Relaxed structures: P213 RuSi(100) on Fm-3m RbH(100)

4 cells of RuSi(100) on 5 of RbH(100), with [001] along [01-3]; the film is strained by +0.2% and +0.2% in the plane and −0.1% along its normal. The learned potential PET-MAD placed the film on the substrate, for up to three pairs of terminations. DFT then relaxed up to 6 Å on each side of the interface, with the rest of the substrate held and the rest of the film rigid, and the same atoms of each slab alone.

The interface (35 H, 35 Rb, 80 Ru and 80 Si atoms), relaxed in r2SCAN+rVV10:
230
Lattice="4.2148 8.4297 0 -8.4297 4.2148 0 0 0 56" pbc="T T F"
Rb -4.216 4.213 6.708
Rb -0.001 4.213 6.708
Rb -4.216 8.428 6.708
Rb -0.001 8.428 6.708
Rb 4.214 8.428 6.708
H -2.113 2.103 6.782
H -6.328 6.318 6.782
H -2.113 6.318 6.782
H 2.102 6.318 6.782
H -2.113 10.533 6.782
H -0.002 0.002 9.674
Rb -2.098 2.116 9.688
H -4.217 4.217 9.674
H -0.002 4.217 9.674
Rb -6.313 6.33 9.688
Rb -2.098 6.331 9.688
Rb 2.117 6.331 9.688
H -4.217 8.431 9.674
H -0.002 8.431 9.674
Rb -2.098 10.545 9.688
Rb 0 0 12.668
H -2.107 2.107 12.668
Rb -4.215 4.215 12.668
Rb 0 4.215 12.668
H -6.322 6.322 12.668
H -2.107 6.322 12.668
H 2.107 6.322 12.668
Rb -4.215 8.43 12.668
Rb 0 8.43 12.668
H -2.107 10.537 12.668
H 0 0 15.649
Rb -2.107 2.107 15.649
H -4.215 4.215 15.649
H 0 4.215 15.649
Rb -6.322 6.322 15.649
Rb -2.107 6.322 15.649
Rb 2.107 6.322 15.649
H -4.215 8.43 15.649
H 0 8.43 15.649
Rb -2.107 10.537 15.649
Rb 0 0 18.629
H -2.107 2.107 18.629
Rb -4.215 4.215 18.629
Rb 0 4.215 18.629
H -6.322 6.322 18.629
H -2.107 6.322 18.629
H 2.107 6.322 18.629
Rb -4.215 8.43 18.629
Rb 0 8.43 18.629
H -2.107 10.537 18.629
Rb -6.395 6.218 21.449
H 4.107 8.236 21.471
Rb -2.001 2.029 21.609
H -0.078 4.251 21.62
Rb 1.997 6.308 21.591
H -4.078 4.178 21.679
Rb -2.111 6.408 21.67
H -4.268 8.467 21.701
H -0.014 8.497 21.697
Rb -2.093 10.613 21.666
H -6.821 5.906 23.991
Rb -5.483 8.224 24.647
Rb -4.182 5.081 24.845
Rb -0.465 3.538 24.907
Rb -3.928 11.816 24.994
Rb 0.09 9.039 25.098
H 1.047 5.726 25.631
H -3.038 7.502 25.68
H -1.409 1.057 25.761
H -5.515 2.937 25.812
Ru -1.23 1.422 27.418
Ru -5.43 3.485 27.428
Ru 0.985 5.68 27.352
Ru -3.232 7.74 27.368
Si -2.971 3.132 27.584
Si -7.145 5.28 27.565
Si -0.817 7.288 27.603
Si -4.981 9.476 27.594
Si -4.275 5.585 28.247
Si 2.036 7.699 28.182
Si -2.191 9.788 28.184
Si -0.041 3.472 28.268
Ru -1.87 5.287 28.439
Ru -6.072 7.437 28.43
Ru 0.22 9.521 28.49
Ru -3.982 11.662 28.475
Si 1.77 5.156 29.744
Si -2.453 7.251 29.742
Si -0.359 0.95 29.756
Ru -1.922 2.819 29.772
Si -4.581 3.049 29.755
Ru -6.127 4.943 29.759
Ru 0.203 7.016 29.77
Ru -4.005 9.14 29.764
Si -1.048 4.872 30.64
Si -5.259 6.991 30.633
Si -3.153 11.192 30.646
Si 1.06 9.07 30.656
Ru 0.753 2.856 30.795
Ru -3.467 4.958 30.797
Ru 2.859 7.055 30.809
Ru -1.361 9.154 30.812
Ru -1.289 1.226 32.016
Ru -5.508 3.334 32.011
Ru 0.816 5.437 32.018
Ru -3.403 7.545 32.014
Si -2.84 3.097 32.141
Si -7.053 5.207 32.142
Si -0.731 7.305 32.142
Si -4.944 9.416 32.142
Si -0.039 3.41 32.978
Si -4.254 5.517 32.978
Si 2.068 7.624 32.978
Si -2.147 9.732 32.978
Ru -1.846 5.411 33.13
Ru -6.061 7.518 33.13
Ru 0.261 9.626 33.13
Ru -3.953 11.733 33.13
Ru -1.885 2.796 34.346
Ru -6.099 4.903 34.346
Ru 0.223 7.011 34.346
Ru -3.992 9.118 34.346
Si -0.361 0.93 34.5
Si -4.575 3.037 34.5
Si 1.747 5.145 34.5
Si -2.468 7.252 34.5
Si -1.04 4.831 35.326
Si -5.255 6.939 35.326
Si 1.067 9.046 35.326
Si -3.148 11.154 35.326
Ru 0.765 2.831 35.476
Ru -3.45 4.939 35.476
Ru 2.872 7.046 35.476
Ru -1.343 9.153 35.476
Ru -1.304 1.231 36.695
Ru -5.519 3.338 36.695
Ru 0.804 5.446 36.695
Ru -3.411 7.553 36.695
Si -2.829 3.097 36.849
Si -7.044 5.204 36.849
Si -0.722 7.312 36.849
Si -4.937 9.419 36.849
Si -0.039 3.41 37.675
Si -4.254 5.517 37.675
Si 2.068 7.624 37.675
Si -2.147 9.732 37.675
Ru -1.846 5.411 37.827
Ru -6.061 7.518 37.827
Ru 0.261 9.626 37.827
Ru -3.953 11.733 37.827
Ru -1.885 2.796 39.044
Ru -6.099 4.903 39.044
Ru 0.223 7.011 39.044
Ru -3.992 9.118 39.044
Si -0.361 0.93 39.197
Si -4.575 3.037 39.197
Si 1.747 5.145 39.197
Si -2.468 7.252 39.197
Si -1.04 4.831 40.023
Si -5.255 6.939 40.023
Si 1.067 9.046 40.023
Si -3.148 11.154 40.023
Ru 0.765 2.831 40.173
Ru -3.45 4.939 40.173
Ru 2.872 7.046 40.173
Ru -1.343 9.153 40.173
Ru -1.304 1.231 41.392
Ru -5.519 3.338 41.392
Ru 0.804 5.446 41.392
Ru -3.411 7.553 41.392
Si -2.829 3.097 41.546
Si -7.044 5.204 41.546
Si -0.722 7.312 41.546
Si -4.937 9.419 41.546
Si -0.039 3.41 42.372
Si -4.254 5.517 42.372
Si 2.068 7.624 42.372
Si -2.147 9.732 42.372
Ru -1.846 5.411 42.525
Ru -6.061 7.518 42.525
Ru 0.261 9.626 42.525
Ru -3.953 11.733 42.525
Ru -1.885 2.796 43.741
Ru -6.099 4.903 43.741
Ru 0.223 7.011 43.741
Ru -3.992 9.118 43.741
Si -0.361 0.93 43.895
Si -4.575 3.037 43.895
Si 1.747 5.145 43.895
Si -2.468 7.252 43.895
Si -1.039 4.835 44.713
Si -5.254 6.942 44.713
Si 1.068 9.05 44.713
Si -3.147 11.157 44.713
Ru 0.749 2.84 44.863
Ru -3.466 4.948 44.863
Ru 2.857 7.055 44.863
Ru -1.358 9.163 44.863
Ru -1.286 1.238 46.079
Ru -5.501 3.345 46.079
Ru 0.821 5.453 46.079
Ru -3.394 7.56 46.079
Si -2.807 3.11 46.218
Si -7.021 5.217 46.218
Si -0.699 7.324 46.218
Si -4.914 9.432 46.218
Si -0.051 3.417 47.091
Ru -1.796 5.392 47.098
Si -4.266 5.524 47.091
Ru -6.011 7.5 47.098
Si 2.056 7.631 47.091
Ru 0.311 9.607 47.098
Si -2.159 9.739 47.091
Ru -3.903 11.715 47.098
Ru -1.979 2.755 48.427
Ru -6.194 4.862 48.427
Ru 0.128 6.969 48.427
Ru -4.086 9.077 48.427
Si -0.323 0.978 48.585
Si -4.538 3.086 48.585
Si 1.784 5.193 48.585
Si -2.431 7.3 48.585
Ru 0.803 3.077 49.307
Si -0.908 4.815 49.273
Ru -3.412 5.184 49.307
Si -5.123 6.923 49.273
Ru 2.911 7.292 49.307
Si 1.199 9.03 49.273
Ru -1.304 9.399 49.307
Si -3.016 11.137 49.273

The strained slab of P213 RuSi(100) alone (80 Ru and 80 Si atoms), relaxed in r2SCAN+rVV10:
160
Lattice="4.2148 8.4297 0 -8.4297 4.2148 0 0 0 35.84" pbc="T T F"
Ru -1.102 1.367 7.008
Ru -5.317 3.475 7.008
Ru 1.006 5.582 7.008
Ru -3.209 7.69 7.008
Si -2.89 3.092 7.053
Si -7.105 5.2 7.053
Si -0.783 7.307 7.053
Si -4.998 9.415 7.053
Si -0.062 3.467 7.727
Si -4.277 5.575 7.727
Si 2.045 7.682 7.727
Si -2.17 9.79 7.727
Ru -1.871 5.308 7.936
Ru -6.086 7.415 7.936
Ru 0.237 9.523 7.936
Ru -3.978 11.63 7.936
Si -0.34 0.935 9.247
Ru -1.923 2.812 9.24
Si -4.555 3.042 9.247
Ru -6.138 4.919 9.24
Si 1.767 5.15 9.247
Ru 0.185 7.026 9.24
Si -2.448 7.257 9.247
Ru -4.03 9.134 9.24
Si -1.056 4.857 10.131
Si -5.271 6.964 10.131
Si 1.052 9.071 10.131
Si -3.163 11.179 10.131
Ru 0.748 2.831 10.283
Ru -3.467 4.939 10.283
Ru 2.855 7.046 10.283
Ru -1.36 9.153 10.283
Ru -1.301 1.211 11.493
Ru -5.516 3.318 11.492
Ru 0.807 5.426 11.493
Ru -3.408 7.533 11.492
Si -2.846 3.082 11.633
Si -7.061 5.19 11.633
Si -0.739 7.297 11.633
Si -4.954 9.404 11.633
Si -0.047 3.396 12.463
Si -4.262 5.503 12.463
Si 2.061 7.611 12.463
Si -2.154 9.718 12.463
Ru -1.854 5.397 12.615
Ru -6.068 7.505 12.615
Ru 0.254 9.612 12.615
Ru -3.961 11.72 12.615
Ru -1.892 2.782 13.831
Ru -6.107 4.89 13.831
Ru 0.215 6.997 13.831
Ru -4 9.105 13.831
Si -0.368 0.916 13.985
Si -4.583 3.024 13.985
Si 1.739 5.131 13.985
Si -2.476 7.239 13.985
Si -1.048 4.818 14.811
Si -5.263 6.925 14.811
Si 1.059 9.033 14.811
Si -3.156 11.14 14.811
Ru 0.757 2.818 14.961
Ru -3.458 4.925 14.961
Ru 2.865 7.033 14.961
Ru -1.35 9.14 14.961
Ru -1.312 1.218 16.18
Ru -5.526 3.325 16.18
Ru 0.796 5.432 16.18
Ru -3.419 7.54 16.18
Si -2.837 3.083 16.334
Si -7.052 5.191 16.334
Si -0.73 7.298 16.334
Si -4.944 9.406 16.334
Si -0.047 3.396 17.16
Si -4.262 5.503 17.16
Si 2.061 7.611 17.16
Si -2.154 9.718 17.16
Ru -1.854 5.397 17.312
Ru -6.068 7.505 17.312
Ru 0.254 9.612 17.312
Ru -3.961 11.72 17.312
Ru -1.892 2.782 18.528
Ru -6.107 4.89 18.528
Ru 0.215 6.997 18.528
Ru -4 9.105 18.528
Si -0.368 0.916 18.682
Si -4.583 3.024 18.682
Si 1.739 5.131 18.682
Si -2.476 7.239 18.682
Si -1.048 4.818 19.508
Si -5.263 6.925 19.508
Si 1.059 9.033 19.508
Si -3.156 11.14 19.508
Ru 0.757 2.818 19.658
Ru -3.458 4.925 19.658
Ru 2.865 7.033 19.658
Ru -1.35 9.14 19.658
Ru -1.312 1.218 20.877
Ru -5.526 3.325 20.877
Ru 0.796 5.432 20.877
Ru -3.419 7.54 20.877
Si -2.837 3.083 21.031
Si -7.052 5.191 21.031
Si -0.73 7.298 21.031
Si -4.944 9.406 21.031
Si -0.047 3.396 21.857
Si -4.262 5.503 21.857
Si 2.061 7.611 21.857
Si -2.154 9.718 21.857
Ru -1.854 5.397 22.009
Ru -6.068 7.505 22.009
Ru 0.254 9.612 22.009
Ru -3.961 11.72 22.009
Ru -1.892 2.782 23.226
Ru -6.107 4.89 23.226
Ru 0.215 6.997 23.226
Ru -4 9.105 23.226
Si -0.368 0.916 23.38
Si -4.583 3.024 23.38
Si 1.739 5.131 23.38
Si -2.476 7.239 23.38
Si -1.047 4.821 24.198
Si -5.262 6.929 24.198
Si 1.06 9.036 24.198
Si -3.154 11.143 24.198
Ru 0.742 2.827 24.348
Ru -3.473 4.934 24.348
Ru 2.849 7.042 24.348
Ru -1.366 9.149 24.348
Ru -1.294 1.224 25.564
Ru -5.509 3.332 25.564
Ru 0.814 5.439 25.564
Ru -3.401 7.547 25.564
Si -2.814 3.096 25.703
Si -7.029 5.204 25.703
Si -0.707 7.311 25.703
Si -4.922 9.418 25.703
Si -0.059 3.403 26.576
Ru -1.804 5.379 26.583
Si -4.274 5.511 26.576
Ru -6.019 7.486 26.583
Si 2.048 7.618 26.576
Ru 0.304 9.594 26.583
Si -2.167 9.725 26.576
Ru -3.911 11.701 26.583
Ru -1.987 2.741 27.912
Ru -6.202 4.848 27.912
Ru 0.121 6.956 27.912
Ru -4.094 9.063 27.912
Si -0.331 0.965 28.07
Si -4.546 3.072 28.07
Si 1.776 5.18 28.07
Si -2.438 7.287 28.07
Ru 0.795 3.064 28.792
Si -0.916 4.802 28.758
Ru -3.419 5.171 28.792
Si -5.131 6.909 28.758
Ru 2.903 7.279 28.792
Si 1.191 9.017 28.758
Ru -1.312 9.386 28.792
Si -3.024 11.124 28.758
